Relaxed structures from a DFT study of these cases:
- atomic N on the Si-terminated TaSi2(10-12) surface; 1.0 N atoms/nm²
- subsurface interstitial N under the Si-terminated TaSi2(10-12) surface; 1.0 N atoms/nm²
- inward diffusion of N at the Si-terminated TaSi2(10-12) surface; 1.0 N atoms/nm²
- outward diffusion of N at the Si-terminated TaSi2(10-12) surface; 1.0 N atoms/nm²
- the transition state for diffusion of N into the Si-terminated TaSi2(10-12) surface; 1.0 N atoms/nm²

They can include metastable forms, forms that only their symmetry keeps from distorting, and reference structures, such as a clean host or a free molecule. Many lattices were held, and may come from another functional. Learned potentials proposed many of the starting structures, and made any amorphous part.

A slab (1 N, 52 Si and 24 Ta atoms), relaxed in rev-vdW-DF2 with the first 24 atoms held:
77
Lattice="9.6002 0 0 0 10.607 0 0 0 23.9" pbc="T T F"
Si 1.147 6.573 5.538
Si 5.947 6.573 5.538
Si 3.547 10.157 5.5
Si 8.347 10.157 5.5
Si 2.4 2.47 5.988
Si 7.2 2.47 5.988
Si 3.654 5.536 6.361
Si 8.454 5.536 6.361
Ta 1.2 9.047 6.38
Ta 6 9.047 6.38
Ta 0 1.433 6.81
Ta 4.8 1.433 6.81
Ta 1.2 4.425 7.24
Ta 6 4.425 7.24
Si 3.654 7.937 7.259
Si 8.454 7.937 7.259
Si 2.4 0.395 7.632
Si 7.2 0.395 7.632
Si 3.547 3.315 8.12
Si 8.347 3.315 8.12
Si 1.147 6.899 8.082
Si 5.947 6.899 8.082
Si 0 9.819 8.569
Si 4.8 9.819 8.569
Si 1.251 2.267 8.929
Si 6.058 2.269 8.927
Ta 3.586 5.791 8.975
Ta 8.384 5.792 8.98
Ta 2.393 8.77 9.409
Ta 7.187 8.77 9.412
Ta 3.599 1.159 9.845
Ta 8.401 1.167 9.824
Si 1.237 4.678 9.823
Si 6.043 4.673 9.825
Si 4.793 7.751 10.224
Si 9.593 7.751 10.213
Si 1.137 0.052 10.718
Si 5.94 0.055 10.705
Si 3.536 3.65 10.692
Si 8.349 3.658 10.692
Si 2.383 6.563 11.156
Si 7.165 6.578 11.154
Ta 1.195 2.547 11.539
Ta 5.999 2.548 11.548
Si 8.45 9.637 11.544
Si 3.634 9.611 11.573
Ta 4.8 5.541 11.973
Ta 0.003 5.57 11.972
Si 3.634 1.435 12.427
Si 8.472 1.43 12.422
Ta 1.178 8.52 12.395
Ta 5.982 8.52 12.432
Si 2.366 4.527 12.783
Si 7.186 4.524 12.787
Si 1.132 0.363 13.33
Si 5.985 0.386 13.252
Si 3.531 7.409 13.286
Si 8.324 7.424 13.265
Si 0.006 3.297 13.799
Si 4.821 3.333 13.763
Ta 8.379 9.868 14.12
Ta 3.562 9.948 14.185
Si 1.189 6.426 14.312
Si 5.982 6.412 14.286
Ta 7.22 2.332 14.478
Ta 2.417 2.241 14.574
Ta 3.595 5.246 14.913
Ta 8.402 5.261 14.92
Si 1.18 8.862 15.031
Si 5.986 9.021 15.139
Si 0.001 1.313 15.34
N 3.654 0.983 15.53
Si 5.399 0.853 15.59
Si 1.17 4.34 15.725
Si 5.967 4.347 15.719
Si 3.95 7.68 15.689
Si 8.563 7.699 15.668

A slab (1 N, 52 Si and 24 Ta atoms), relaxed in rev-vdW-DF2 with the first 24 atoms held:
77
Lattice="9.6002 0 0 0 10.607 0 0 0 23.9" pbc="T T F"
Si 1.147 6.573 5.538
Si 5.947 6.573 5.538
Si 3.547 10.157 5.5
Si 8.347 10.157 5.5
Si 2.4 2.47 5.988
Si 7.2 2.47 5.988
Si 3.654 5.536 6.361
Si 8.454 5.536 6.361
Ta 1.2 9.047 6.38
Ta 6 9.047 6.38
Ta 0 1.433 6.81
Ta 4.8 1.433 6.81
Ta 1.2 4.425 7.24
Ta 6 4.425 7.24
Si 3.654 7.937 7.259
Si 8.454 7.937 7.259
Si 2.4 0.395 7.632
Si 7.2 0.395 7.632
Si 3.547 3.315 8.12
Si 8.347 3.315 8.12
Si 1.147 6.899 8.082
Si 5.947 6.899 8.082
Si 0 9.819 8.569
Si 4.8 9.819 8.569
Si 1.255 2.264 8.926
Si 6.052 2.261 8.923
Ta 3.59 5.788 8.976
Ta 8.388 5.787 8.988
Ta 2.389 8.772 9.415
Ta 7.191 8.769 9.414
Ta 3.599 1.161 9.832
Ta 8.392 1.16 9.83
Si 1.242 4.673 9.825
Si 6.043 4.665 9.824
Si 4.794 7.749 10.221
Si 9.59 7.752 10.217
Si 5.936 0.048 10.727
Si 1.131 0.054 10.717
Si 8.355 3.644 10.696
Si 3.546 3.651 10.678
Si 2.378 6.575 11.144
Si 7.174 6.568 11.164
Ta 1.203 2.534 11.548
Ta 6.014 2.532 11.534
Si 3.65 9.626 11.564
Si 8.442 9.631 11.563
Ta 0.007 5.568 11.961
Ta 4.801 5.565 11.96
Si 3.664 1.418 12.428
Si 8.445 1.432 12.433
Ta 1.169 8.517 12.411
Ta 5.975 8.511 12.43
Si 2.372 4.525 12.772
Si 7.187 4.524 12.785
Si 1.168 0.354 13.321
Si 3.513 7.419 13.276
Si 8.327 7.405 13.301
Si 5.961 0.376 13.391
Si 4.75 3.325 13.676
Si 0.008 3.277 13.76
Ta 3.569 9.884 14.144
Ta 8.377 9.866 14.141
Si 5.959 6.412 14.298
Si 1.197 6.453 14.287
Ta 2.375 2.32 14.465
Ta 7.197 2.36 14.541
Ta 3.58 5.252 14.913
Ta 8.352 5.149 14.996
Si 1.183 8.913 15.053
Si 6.018 8.886 15.066
Si 0.091 1.211 15.334
Si 4.777 1.352 15.383
Si 1.206 4.377 15.687
Si 8.694 7.64 15.707
Si 3.847 7.693 15.676
Si 5.433 3.763 16.03
N 7.174 3.879 16.008

A slab (1 N, 52 Si and 24 Ta atoms), relaxed in rev-vdW-DF2 with the first 24 atoms held:
77
Lattice="9.6002 0 0 0 10.607 0 0 0 23.9" pbc="T T F"
Si 1.147 6.573 5.538
Si 5.947 6.573 5.538
Si 3.547 10.157 5.5
Si 8.347 10.157 5.5
Si 2.4 2.47 5.988
Si 7.2 2.47 5.988
Si 3.654 5.536 6.361
Si 8.454 5.536 6.361
Ta 1.2 9.047 6.38
Ta 6 9.047 6.38
Ta 0 1.433 6.81
Ta 4.8 1.433 6.81
Ta 1.2 4.425 7.24
Ta 6 4.425 7.24
Si 3.654 7.937 7.259
Si 8.454 7.937 7.259
Si 2.4 0.395 7.632
Si 7.2 0.395 7.632
Si 3.547 3.315 8.12
Si 8.347 3.315 8.12
Si 1.147 6.899 8.082
Si 5.947 6.899 8.082
Si 0 9.819 8.569
Si 4.8 9.819 8.569
Si 1.25 2.264 8.932
Si 6.055 2.251 8.93
Ta 3.598 5.78 8.972
Ta 8.39 5.785 8.985
Ta 2.39 8.776 9.422
Ta 7.185 8.777 9.419
Ta 3.589 1.15 9.833
Ta 8.391 1.161 9.832
Si 6.054 4.649 9.793
Si 1.249 4.682 9.815
Si 4.786 7.75 10.236
Si 9.587 7.761 10.205
Si 5.918 0.043 10.745
Si 1.134 0.073 10.72
Si 3.525 3.623 10.663
Si 8.368 3.649 10.698
Si 2.403 6.584 11.17
Si 7.175 6.57 11.169
Ta 5.999 2.543 11.546
Ta 1.201 2.557 11.554
Si 3.629 9.631 11.586
Si 8.426 9.65 11.571
Ta 4.796 5.504 11.885
Ta 0.011 5.597 11.939
Si 3.664 1.457 12.437
Si 8.463 1.454 12.431
Ta 1.149 8.54 12.398
Ta 5.944 8.5 12.495
Si 7.215 4.518 12.77
Si 2.369 4.554 12.778
Si 1.168 0.398 13.348
Si 5.968 0.403 13.347
Si 8.29 7.42 13.277
Si 3.386 7.521 13.416
N 5.006 6.674 13.569
Si 0.003 3.301 13.816
Si 4.805 3.329 13.776
Ta 3.572 9.95 14.192
Ta 8.384 9.9 14.161
Si 1.158 6.462 14.255
Ta 7.203 2.335 14.515
Ta 2.402 2.36 14.497
Ta 8.395 5.292 14.926
Ta 3.622 5.355 14.88
Si 6.187 6.761 14.923
Si 1.183 8.949 15.048
Si 5.984 9.165 15.172
Si 0.092 1.294 15.36
Si 4.867 1.366 15.37
Si 1.211 4.418 15.685
Si 5.99 4.378 15.673
Si 8.777 7.716 15.693
Si 3.389 7.872 15.857

A slab (1 N, 52 Si and 24 Ta atoms), relaxed in rev-vdW-DF2 with the first 24 atoms held:
77
Lattice="9.6002 0 0 0 10.607 0 0 0 23.9" pbc="T T F"
Si 1.147 6.573 5.538
Si 5.947 6.573 5.538
Si 3.547 10.157 5.5
Si 8.347 10.157 5.5
Si 2.4 2.47 5.988
Si 7.2 2.47 5.988
Si 3.654 5.536 6.361
Si 8.454 5.536 6.361
Ta 1.2 9.047 6.38
Ta 6 9.047 6.38
Ta 0 1.433 6.81
Ta 4.8 1.433 6.81
Ta 1.2 4.425 7.24
Ta 6 4.425 7.24
Si 3.654 7.937 7.259
Si 8.454 7.937 7.259
Si 2.4 0.395 7.632
Si 7.2 0.395 7.632
Si 3.547 3.315 8.12
Si 8.347 3.315 8.12
Si 1.147 6.899 8.082
Si 5.947 6.899 8.082
Si 0 9.819 8.569
Si 4.8 9.819 8.569
Si 1.256 2.276 8.929
Si 6.052 2.265 8.936
Ta 3.594 5.789 8.983
Ta 8.384 5.783 8.979
Ta 2.391 8.763 9.419
Ta 7.183 8.769 9.408
Ta 3.597 1.153 9.832
Ta 8.401 1.165 9.817
Si 1.262 4.684 9.836
Si 6.043 4.675 9.833
Si 9.571 7.737 10.183
Si 4.798 7.755 10.232
Si 1.147 0.084 10.694
Si 5.937 0.056 10.719
Si 3.556 3.644 10.691
Si 8.361 3.656 10.696
Si 2.405 6.583 11.167
Si 7.186 6.569 11.167
Si 8.437 9.658 11.542
Ta 6.007 2.543 11.562
Ta 1.218 2.554 11.57
Si 3.646 9.617 11.565
Ta 4.809 5.545 11.998
Ta 0.018 5.571 11.969
Ta 1.159 8.572 12.313
Si 3.674 1.41 12.437
Si 8.476 1.453 12.411
Ta 5.991 8.51 12.437
Si 2.423 4.496 12.811
Si 7.226 4.501 12.81
Si 1.126 0.419 13.31
Si 5.937 0.356 13.31
Si 8.38 7.443 13.26
Si 3.68 7.335 13.496
Si 4.83 3.222 13.828
Si 0.025 3.289 13.837
N 1.945 7.914 14.146
Ta 8.356 9.896 14.147
Ta 3.512 9.821 14.152
Si 1.248 6.207 14.33
Si 6.075 6.398 14.281
Ta 2.419 2.278 14.518
Ta 7.223 2.263 14.486
Ta 8.478 5.296 14.949
Ta 3.699 5.178 14.951
Si 6.029 9.051 15.16
Si 1.158 9.279 15.168
Si 4.881 1.209 15.376
Si 0.036 1.312 15.377
Si 6.077 4.312 15.704
Si 8.579 7.728 15.67
Si 1.23 4.265 15.822
Si 4.442 7.503 15.907

A slab (1 N, 52 Si and 24 Ta atoms), relaxed in rev-vdW-DF2 with the first 24 atoms held:
77
Lattice="9.6002 0 0 0 10.607 0 0 0 23.9" pbc="T T F"
Si 1.147 6.573 5.538
Si 5.947 6.573 5.538
Si 3.547 10.157 5.5
Si 8.347 10.157 5.5
Si 2.4 2.47 5.988
Si 7.2 2.47 5.988
Si 3.654 5.536 6.361
Si 8.454 5.536 6.361
Ta 1.2 9.047 6.38
Ta 6 9.047 6.38
Ta 0 1.433 6.81
Ta 4.8 1.433 6.81
Ta 1.2 4.425 7.24
Ta 6 4.425 7.24
Si 3.654 7.937 7.259
Si 8.454 7.937 7.259
Si 2.4 0.395 7.632
Si 7.2 0.395 7.632
Si 3.547 3.315 8.12
Si 8.347 3.315 8.12
Si 1.147 6.899 8.082
Si 5.947 6.899 8.082
Si 0 9.819 8.569
Si 4.8 9.819 8.569
Si 1.256 2.267 8.923
Si 6.051 2.259 8.938
Ta 3.597 5.79 8.986
Ta 8.383 5.796 8.994
Ta 2.386 8.767 9.411
Ta 7.186 8.761 9.422
Ta 3.604 1.16 9.813
Ta 8.398 1.16 9.824
Si 1.25 4.682 9.816
Si 6.051 4.673 9.827
Si 9.599 7.761 10.241
Si 4.803 7.744 10.271
Si 1.14 0.067 10.693
Si 3.542 3.648 10.667
Si 8.347 3.648 10.654
Si 5.939 0.033 10.754
Si 2.361 6.587 11.129
Si 7.165 6.61 11.18
Ta 1.178 2.564 11.543
Si 3.649 9.648 11.513
Si 8.45 9.662 11.533
Ta 5.999 2.527 11.567
Ta -0.001 5.537 11.972
Ta 4.781 5.537 11.962
Si 3.66 1.478 12.394
Si 8.437 1.456 12.408
Ta 1.223 8.563 12.472
Ta 5.928 8.506 12.592
Si 7.244 4.445 12.772
Si 2.408 4.479 12.772
Si 1.063 0.46 13.227
Si 8.454 7.425 13.248
Si 5.939 0.362 13.372
Si 3.399 7.276 13.378
Si 4.825 3.199 13.84
Si 9.595 3.274 13.831
Ta 3.442 10.007 14.037
Ta 8.35 9.863 14.077
Si 6.008 6.033 14.173
Si 1.245 6.308 14.226
N 4.469 8.363 14.402
Ta 7.228 2.234 14.525
Ta 2.389 2.298 14.489
Ta 3.624 5.129 14.942
Ta 8.416 5.278 14.936
Si 1.126 9.428 15.242
Si 7.012 7.896 15.312
Si 0.06 1.211 15.389
Si 4.81 1.273 15.371
Si 6.01 4.173 15.808
Si 1.181 4.329 15.752
Si 9.366 7.591 15.832
Si 4.688 7.323 15.882

A slab (1 N, 52 Si and 24 Ta atoms), relaxed in rev-vdW-DF2 with the first 24 atoms held:
77
Lattice="9.6002 0 0 0 10.607 0 0 0 23.9" pbc="T T F"
Si 1.147 6.573 5.538
Si 5.947 6.573 5.538
Si 3.547 10.157 5.5
Si 8.347 10.157 5.5
Si 2.4 2.47 5.988
Si 7.2 2.47 5.988
Si 3.654 5.536 6.361
Si 8.454 5.536 6.361
Ta 1.2 9.047 6.38
Ta 6 9.047 6.38
Ta 0 1.433 6.81
Ta 4.8 1.433 6.81
Ta 1.2 4.425 7.24
Ta 6 4.425 7.24
Si 3.654 7.937 7.259
Si 8.454 7.937 7.259
Si 2.4 0.395 7.632
Si 7.2 0.395 7.632
Si 3.547 3.315 8.12
Si 8.347 3.315 8.12
Si 1.147 6.899 8.082
Si 5.947 6.899 8.082
Si 0 9.819 8.569
Si 4.8 9.819 8.569
Si 1.245 2.203 8.927
Si 6.029 2.264 8.946
Ta 3.584 5.825 9.008
Ta 8.418 5.774 9.032
Ta 2.391 8.794 9.421
Ta 7.189 8.785 9.426
Si 1.457 4.558 9.71
Ta 8.388 1.138 9.822
Ta 3.602 1.183 9.838
Si 6.012 4.74 9.842
Si 4.785 7.794 10.244
Si 9.599 7.798 10.257
Si 8.121 3.572 10.573
Si 1.132 0.085 10.749
Si 5.926 0.084 10.733
N 0.011 4.468 10.683
Si 3.568 3.676 10.752
Si 2.374 6.622 11.201
Si 7.184 6.6 11.211
Ta 1.179 2.613 11.546
Ta 5.991 2.588 11.598
Si 3.636 9.683 11.577
Si 8.435 9.68 11.586
Ta 4.799 5.623 12.007
Ta 0.002 5.749 12.265
Si 8.456 1.514 12.444
Ta 5.964 8.566 12.434
Si 3.658 1.479 12.453
Ta 1.146 8.574 12.481
Si 2.41 4.585 12.826
Si 7.162 4.582 12.833
Si 3.525 7.482 13.313
Si 1.153 0.439 13.362
Si 5.948 0.416 13.369
Si 8.261 7.56 13.403
Si 4.793 3.333 13.858
Si 9.59 3.342 13.868
Ta 3.56 9.945 14.16
Ta 8.37 9.982 14.177
Si 5.966 6.505 14.355
Ta 2.402 2.363 14.524
Ta 7.186 2.358 14.527
Si 1.229 6.608 14.522
Ta 3.606 5.329 14.967
Ta 8.412 5.367 14.968
Si 5.993 9.007 15.093
Si 1.183 9.056 15.124
Si 0.067 1.349 15.389
Si 4.859 1.328 15.382
Si 1.196 4.412 15.74
Si 5.987 4.412 15.737
Si 3.906 7.765 15.717
Si 8.652 7.803 15.796

A slab (1 N, 52 Si and 24 Ta atoms), relaxed in rev-vdW-DF2 with the first 24 atoms held:
77
Lattice="9.6002 0 0 0 10.607 0 0 0 23.9" pbc="T T F"
Si 1.147 6.573 5.538
Si 5.947 6.573 5.538
Si 3.547 10.157 5.5
Si 8.347 10.157 5.5
Si 2.4 2.47 5.988
Si 7.2 2.47 5.988
Si 3.654 5.536 6.361
Si 8.454 5.536 6.361
Ta 1.2 9.047 6.38
Ta 6 9.047 6.38
Ta 0 1.433 6.81
Ta 4.8 1.433 6.81
Ta 1.2 4.425 7.24
Ta 6 4.425 7.24
Si 3.654 7.937 7.259
Si 8.454 7.937 7.259
Si 2.4 0.395 7.632
Si 7.2 0.395 7.632
Si 3.547 3.315 8.12
Si 8.347 3.315 8.12
Si 1.147 6.899 8.082
Si 5.947 6.899 8.082
Si 0 9.819 8.569
Si 4.8 9.819 8.569
Si 1.266 2.28 8.942
Si 6.065 2.273 8.941
Ta 3.589 5.8 8.972
Ta 8.376 5.803 8.991
Ta 2.402 8.779 9.41
Ta 7.198 8.781 9.421
Ta 3.6 1.079 9.74
Ta 8.408 1.185 9.849
Si 1.196 4.697 9.822
Si 6.013 4.683 9.852
Si 4.796 7.775 10.237
Si 9.595 7.778 10.233
Si 1.148 0.069 10.749
Si 8.346 3.677 10.724
Si 5.934 0.063 10.754
Si 3.39 4.038 10.791
Si 2.387 6.642 11.171
Si 7.19 6.601 11.177
N 3.641 2.4 11.259
Ta 1.291 2.583 11.608
Ta 5.949 2.575 11.608
Si 3.659 9.686 11.578
Si 8.46 9.672 11.574
Ta 0.009 5.607 12.007
Ta 4.841 5.656 12.061
Ta 5.977 8.546 12.447
Ta 1.174 8.558 12.448
Si 8.498 1.478 12.465
Si 3.799 1.443 12.733
Si 7.196 4.548 12.819
Si 2.335 4.609 12.934
Si 3.504 7.448 13.344
Si 8.332 7.452 13.306
Si 1.208 0.401 13.395
Si 6.008 0.388 13.373
Si 0.021 3.317 13.839
Si 4.843 3.358 13.932
Ta 3.597 9.889 14.176
Ta 8.404 9.913 14.157
Si 1.185 6.489 14.365
Si 6.005 6.478 14.389
Ta 7.234 2.337 14.541
Ta 2.407 2.361 14.617
Ta 3.617 5.318 15.019
Ta 8.416 5.291 14.959
Si 1.203 8.943 15.091
Si 6.033 8.938 15.095
Si 0.054 1.327 15.387
Si 4.902 1.268 15.423
Si 8.654 7.729 15.714
Si 1.171 4.413 15.777
Si 6.012 4.397 15.799
Si 3.932 7.734 15.752

A slab (1 N, 52 Si and 24 Ta atoms), relaxed in rev-vdW-DF2 with the first 24 atoms held:
77
Lattice="9.6002 0 0 0 10.607 0 0 0 23.9" pbc="T T F"
Si 1.147 6.573 5.538
Si 5.947 6.573 5.538
Si 3.547 10.157 5.5
Si 8.347 10.157 5.5
Si 2.4 2.47 5.988
Si 7.2 2.47 5.988
Si 3.654 5.536 6.361
Si 8.454 5.536 6.361
Ta 1.2 9.047 6.38
Ta 6 9.047 6.38
Ta 0 1.433 6.81
Ta 4.8 1.433 6.81
Ta 1.2 4.425 7.24
Ta 6 4.425 7.24
Si 3.654 7.937 7.259
Si 8.454 7.937 7.259
Si 2.4 0.395 7.632
Si 7.2 0.395 7.632
Si 3.547 3.315 8.12
Si 8.347 3.315 8.12
Si 1.147 6.899 8.082
Si 5.947 6.899 8.082
Si 0 9.819 8.569
Si 4.8 9.819 8.569
Si 1.244 2.271 8.93
Si 6.065 2.287 8.934
Ta 3.6 5.787 8.979
Ta 8.396 5.792 8.984
Ta 2.385 8.768 9.398
Ta 7.185 8.783 9.438
Ta 3.587 1.163 9.814
Ta 8.404 1.164 9.842
Si 1.265 4.676 9.828
Si 6.059 4.682 9.832
Si 4.801 7.777 10.22
Si 9.589 7.763 10.223
Si 5.935 0.115 10.608
Si 1.134 0.055 10.721
Si 3.581 3.643 10.692
Si 8.377 3.656 10.694
Si 2.401 6.564 11.16
Si 7.197 6.603 11.171
Ta 1.215 2.534 11.546
Ta 6.075 2.529 11.591
Si 3.549 9.566 11.572
Si 8.45 9.652 11.599
Ta 0.028 5.563 11.976
Ta 4.831 5.582 11.97
N 5.62 0.462 12.395
Si 3.774 1.333 12.389
Ta 1.181 8.504 12.416
Ta 5.973 8.579 12.431
Si 8.489 1.448 12.485
Si 2.429 4.492 12.781
Si 7.232 4.524 12.781
Si 1.22 0.347 13.337
Si 3.534 7.399 13.298
Si 8.346 7.404 13.31
Si 0.086 3.284 13.809
Si 4.898 3.289 13.811
Si 6.162 0.234 14.064
Ta 8.498 9.845 14.201
Ta 3.598 9.851 14.164
Si 1.226 6.411 14.302
Si 6.041 6.373 14.254
Ta 2.491 2.28 14.435
Ta 7.324 2.407 14.635
Ta 3.65 5.248 14.919
Ta 8.452 5.232 14.924
Si 6.103 8.683 15.129
Si 1.271 8.866 15.065
Si 0.178 1.289 15.361
Si 4.78 1.461 15.506
Si 1.254 4.334 15.707
Si 8.816 7.629 15.74
Si 3.872 7.671 15.708
Si 6.001 4.376 15.765

A slab (1 N, 52 Si and 24 Ta atoms), relaxed in rev-vdW-DF2 with the first 24 atoms held:
77
Lattice="9.6002 0 0 0 10.607 0 0 0 23.9" pbc="T T F"
Si 1.147 6.573 5.538
Si 5.947 6.573 5.538
Si 3.547 10.157 5.5
Si 8.347 10.157 5.5
Si 2.4 2.47 5.988
Si 7.2 2.47 5.988
Si 3.654 5.536 6.361
Si 8.454 5.536 6.361
Ta 1.2 9.047 6.38
Ta 6 9.047 6.38
Ta 0 1.433 6.81
Ta 4.8 1.433 6.81
Ta 1.2 4.425 7.24
Ta 6 4.425 7.24
Si 3.654 7.937 7.259
Si 8.454 7.937 7.259
Si 2.4 0.395 7.632
Si 7.2 0.395 7.632
Si 3.547 3.315 8.12
Si 8.347 3.315 8.12
Si 1.147 6.899 8.082
Si 5.947 6.899 8.082
Si 0 9.819 8.569
Si 4.8 9.819 8.569
Si 1.221 2.291 8.896
Si 6.097 2.283 8.919
Ta 3.565 5.79 8.979
Ta 8.354 5.793 8.978
Ta 2.393 8.729 9.411
Ta 7.192 8.751 9.427
Ta 3.695 1.182 9.763
Si 1.212 4.699 9.822
Si 6.003 4.681 9.831
Ta 8.447 1.173 9.872
Si 4.803 7.712 10.22
Si 9.585 7.738 10.231
Si 3.526 3.701 10.686
Si 8.246 3.676 10.689
Si 5.927 0.021 10.765
Si 1.076 10.535 10.814
Si 7.161 6.543 11.175
Si 2.357 6.566 11.169
N 2.312 1.121 11.301
Ta 5.887 2.516 11.551
Ta 1.039 2.67 11.577
Si 3.671 9.479 11.568
Si 8.403 9.622 11.603
Ta 9.569 5.546 12
Ta 4.776 5.556 12
Ta 1.133 8.501 12.45
Ta 5.964 8.476 12.434
Si 8.409 1.411 12.485
Si 3.6 1.343 12.568
Si 2.358 4.489 12.828
Si 7.126 4.478 12.826
Si 3.476 7.374 13.323
Si 8.29 7.386 13.32
Si 5.934 0.316 13.386
Si 1.093 0.226 13.705
Si 4.745 3.276 13.854
Si 9.552 3.281 13.878
Ta 3.548 9.839 14.143
Ta 8.296 9.845 14.179
Si 1.144 6.376 14.318
Si 5.94 6.398 14.342
Ta 7.134 2.283 14.543
Ta 2.342 2.297 14.625
Ta 3.544 5.232 14.968
Ta 8.348 5.248 14.967
Si 1.205 8.762 15.129
Si 5.954 8.841 15.092
Si 4.791 1.267 15.372
Si 9.498 1.379 15.474
Si 3.879 7.651 15.731
Si 8.627 7.677 15.736
Si 5.912 4.328 15.753
Si 1.114 4.354 15.783

A slab (1 N, 52 Si and 24 Ta atoms), relaxed in rev-vdW-DF2 with the first 24 atoms held:
77
Lattice="9.6002 0 0 0 10.607 0 0 0 23.9" pbc="T T F"
Si 1.147 6.573 5.538
Si 5.947 6.573 5.538
Si 3.547 10.157 5.5
Si 8.347 10.157 5.5
Si 2.4 2.47 5.988
Si 7.2 2.47 5.988
Si 3.654 5.536 6.361
Si 8.454 5.536 6.361
Ta 1.2 9.047 6.38
Ta 6 9.047 6.38
Ta 0 1.433 6.81
Ta 4.8 1.433 6.81
Ta 1.2 4.425 7.24
Ta 6 4.425 7.24
Si 3.654 7.937 7.259
Si 8.454 7.937 7.259
Si 2.4 0.395 7.632
Si 7.2 0.395 7.632
Si 3.547 3.315 8.12
Si 8.347 3.315 8.12
Si 1.147 6.899 8.082
Si 5.947 6.899 8.082
Si 0 9.819 8.569
Si 4.8 9.819 8.569
Si 1.254 2.265 8.934
Si 6.051 2.264 8.931
Ta 3.585 5.788 8.979
Ta 8.39 5.787 8.976
Ta 2.388 8.768 9.415
Ta 7.191 8.771 9.409
Ta 3.596 1.164 9.825
Ta 8.395 1.159 9.826
Si 1.241 4.673 9.828
Si 6.05 4.669 9.824
Si 4.789 7.755 10.213
Si 9.588 7.751 10.224
Si 1.13 0.051 10.724
Si 5.942 0.058 10.726
Si 3.55 3.649 10.688
Si 8.349 3.648 10.691
Si 2.384 6.574 11.158
Si 7.184 6.568 11.155
Si 3.647 9.643 11.547
Ta 1.206 2.533 11.566
Ta 5.999 2.541 11.55
Si 8.449 9.648 11.555
Ta 4.799 5.551 11.971
Ta 9.596 5.558 11.984
Si 3.653 1.439 12.423
Si 8.456 1.44 12.426
Ta 1.182 8.524 12.405
Ta 5.977 8.521 12.405
Si 2.387 4.513 12.786
Si 7.184 4.518 12.786
Si 1.137 0.365 13.347
Si 3.553 7.404 13.277
Si 8.328 7.42 13.27
Si 5.956 0.334 13.372
Si -0.001 3.266 13.814
Si 4.801 3.272 13.803
Ta 8.358 9.881 14.147
Si 6.01 6.378 14.243
Ta 3.527 9.843 14.16
Si 1.19 6.368 14.288
Ta 2.395 2.315 14.491
Ta 7.194 2.301 14.489
Ta 8.397 5.229 14.927
Ta 3.601 5.254 14.916
Si 0.944 8.708 15.065
Si 5.866 8.727 15.077
Si 4.841 1.271 15.346
Si 0.047 1.292 15.365
Si 1.167 4.333 15.739
Si 5.968 4.348 15.723
Si 8.182 7.68 15.706
Si 3.636 7.671 15.845
N 2.486 9.009 15.827

A slab (1 N, 52 Si and 24 Ta atoms), relaxed in rev-vdW-DF2 with the first 24 atoms held:
77
Lattice="9.6002 0 0 0 10.607 0 0 0 23.9" pbc="T T F"
Si 1.147 6.573 5.538
Si 5.947 6.573 5.538
Si 3.547 10.157 5.5
Si 8.347 10.157 5.5
Si 2.4 2.47 5.988
Si 7.2 2.47 5.988
Si 3.654 5.536 6.361
Si 8.454 5.536 6.361
Ta 1.2 9.047 6.38
Ta 6 9.047 6.38
Ta 0 1.433 6.81
Ta 4.8 1.433 6.81
Ta 1.2 4.425 7.24
Ta 6 4.425 7.24
Si 3.654 7.937 7.259
Si 8.454 7.937 7.259
Si 2.4 0.395 7.632
Si 7.2 0.395 7.632
Si 3.547 3.315 8.12
Si 8.347 3.315 8.12
Si 1.147 6.899 8.082
Si 5.947 6.899 8.082
Si 0 9.819 8.569
Si 4.8 9.819 8.569
Si 1.251 2.261 8.921
Si 6.05 2.263 8.937
Ta 3.591 5.788 8.975
Ta 8.385 5.787 8.976
Ta 2.389 8.765 9.418
Ta 7.19 8.77 9.413
Ta 3.584 1.157 9.839
Ta 8.402 1.155 9.838
Si 1.244 4.672 9.817
Si 6.046 4.673 9.827
Si 4.785 7.76 10.22
Si 9.584 7.756 10.218
Si 5.929 0.054 10.732
Si 3.56 3.652 10.679
Si 8.335 3.653 10.684
Si 1.14 0.043 10.756
Si 2.377 6.574 11.144
Si 7.181 6.577 11.159
Ta 1.201 2.555 11.53
Ta 5.999 2.545 11.561
Si 3.633 9.638 11.567
Si 8.444 9.639 11.563
Ta 4.795 5.57 11.97
Ta 9.595 5.564 11.952
Si 3.647 1.445 12.424
Si 8.457 1.436 12.433
Ta 1.177 8.491 12.436
Ta 5.979 8.514 12.418
Si 2.406 4.506 12.766
Si 7.176 4.528 12.788
Si 3.533 7.401 13.304
Si 8.346 7.407 13.291
Si 5.974 0.343 13.358
Si 1.086 0.53 13.383
Si 4.799 3.272 13.809
Si 9.59 3.316 13.756
Ta 3.522 9.885 14.134
Ta 8.455 9.882 14.139
Si 1.188 6.284 14.211
Si 5.972 6.409 14.285
N 1.2 9.59 14.302
Ta 2.403 2.339 14.5
Ta 7.19 2.313 14.497
Ta 3.603 5.235 14.924
Ta 8.381 5.236 14.938
Si 5.951 8.879 15.052
Si 4.843 1.252 15.343
Si 9.559 1.508 15.418
Si 1.206 8.318 15.498
Si 1.126 4.295 15.744
Si 5.957 4.348 15.723
Si 3.768 7.673 15.746
Si 8.387 7.666 15.742
